Relaxed surfaces of SrCa3O4 (R-3m)

Miller indices refer to the conventional cell with roughly a = 3.5 Å, c = 33.9 Å. A slab's termination, or an adsorbate's site, needn't be the most stable one. Unless it was free, the lattice is the bulk crystal's, which may come from another functional.

A (0 1 -1 11) slab (30 Ca, 40 O and 10 Sr atoms), relaxed in r2SCAN:
80
Lattice="6.9072 0 0 1.7268 15.752 0 0 0 26.135" pbc="T T F"
Sr 6.907 0.639 7.524
O 1.595 2.113 8.105
O 5.312 2.114 8.105
Ca 3.453 3.468 8.339
Ca 6.907 3.713 8.472
O 1.744 5.258 8.73
O 5.163 5.258 8.73
Ca 3.454 6.81 8.943
Ca 6.907 6.865 8.955
O 1.724 8.507 9.19
O 5.183 8.505 9.188
Ca 3.454 10.128 9.348
Ca 6.908 10.142 9.351
O 1.725 11.848 9.505
O 5.181 11.834 9.506
Sr 3.484 13.666 9.723
Sr 6.877 13.669 9.724
O 1.727 15.474 9.774
O 5.18 15.422 10.201
Ca 1.772 1.394 10.324
Ca 5.135 1.394 10.324
O 3.454 3.071 10.678
O 6.907 3.12 10.748
Ca 1.74 4.749 11.015
Ca 5.167 4.749 11.016
O 3.453 6.44 11.303
O 6.908 6.451 11.267
Ca 1.728 8.096 11.497
Ca 5.179 8.097 11.497
O 3.456 9.779 11.669
O 6.904 9.779 11.674
Sr 1.728 11.595 11.955
Sr 5.179 11.599 11.964
O 3.435 13.414 12.196
O 6.925 13.414 12.195
Ca 1.727 15.077 12.498
Ca 5.18 15.085 12.485
O 1.699 0.984 12.743
O 5.208 0.984 12.743
Ca 3.454 2.668 13.079
Ca 6.907 2.673 13.056
O 1.754 4.356 13.392
O 5.153 4.356 13.392
Ca 3.454 6.016 13.637
Ca 6.907 6.008 13.65
O 1.745 7.679 13.939
O 5.162 7.679 13.94
Sr 3.453 9.497 14.18
Sr 6.908 9.494 14.171
O 1.724 11.313 14.466
O 5.184 11.314 14.461
Ca 3.452 12.997 14.638
Ca 6.909 12.996 14.638
O 1.727 14.652 14.832
O 5.18 14.641 14.868
Ca 1.714 0.591 15.12
Ca 5.194 0.591 15.119
O 3.454 2.221 15.387
O 6.907 2.269 15.457
Ca 1.682 3.947 15.811
Ca 5.225 3.946 15.811
O 6.908 5.671 15.934
O 3.454 5.618 16.361
Sr 1.697 7.426 16.412
Sr 5.21 7.424 16.411
O 3.455 9.244 16.63
O 6.907 9.259 16.629
Ca 1.727 10.965 16.787
Ca 5.18 10.95 16.784
O 3.456 12.586 16.945
O 6.905 12.588 16.947
Ca 5.18 14.227 17.18
Ca 1.726 14.282 17.192
O 1.709 0.082 17.405
O 5.198 0.082 17.405
Ca 3.454 1.628 17.663
Ca 6.907 1.872 17.796
O 1.859 3.227 18.03
O 5.049 3.227 18.03
Sr 3.454 4.701 18.611

A (01-18) slab (24 Ca, 32 O and 8 Sr atoms), relaxed in r2SCAN with the first 20 atoms held:
64
Lattice="3.4536 0 0 0 13.8373 0 0 0 32.6518" pbc="T T F"
O 0 3.601 12.731
Ca 1.727 5.296 12.707
O 1.727 12.052 15.032
Sr 0 0.046 15.104
O 1.727 5.269 15.128
Ca 0 6.964 15.104
O 1.727 8.66 15.08
Ca 0 10.356 15.056
O 1.727 1.877 15.175
Ca 0 3.572 15.151
Ca 1.727 5.24 17.548
O 0 6.936 17.524
Ca 1.727 8.632 17.5
O 0 10.328 17.476
Sr 1.727 12.159 17.548
O 0 0.153 17.62
Ca 1.727 1.849 17.596
O 0 3.545 17.572
Ca 0 6.908 19.944
O 1.727 8.604 19.92
Sr 1.727 5.258 7.648
O 0 3.379 7.731
Ca 1.727 1.654 7.799
O 0 7.071 7.858
Ca 1.727 8.738 7.906
O 0 10.417 7.923
Ca 1.727 12.098 7.883
O 0 13.795 7.864
O 1.727 1.651 10.137
Sr 0 3.512 10.179
O 1.727 5.332 10.205
Ca 0 6.995 10.239
O 1.727 12.089 10.223
Ca 0 13.793 10.199
O 1.727 8.697 10.251
Ca 0 10.394 10.259
Ca 1.727 12.073 12.629
O 0 13.766 12.599
Sr 1.727 1.775 12.652
O 0 6.974 12.681
Ca 1.727 8.672 12.665
O 0 10.368 12.657
Ca 0 0.132 20.023
O 1.727 1.837 19.995
Ca 0 3.532 19.987
O 1.727 5.231 19.97
Sr 0 10.429 19.999
O 1.727 12.276 20.052
O 0 0.115 22.428
Ca 1.727 1.81 22.392
O 0 3.508 22.401
Ca 1.727 5.21 22.413
O 0 6.872 22.447
Sr 1.727 8.692 22.473
O 0 10.553 22.515
Ca 1.727 12.249 22.453
O 1.727 1.788 24.729
Ca 0 3.467 24.745
Ca 0 0.107 24.769
O 1.727 5.133 24.794
O 1.727 12.247 24.788
O 1.727 8.826 24.921
Ca 0 10.551 24.853
Sr 0 6.946 25.004
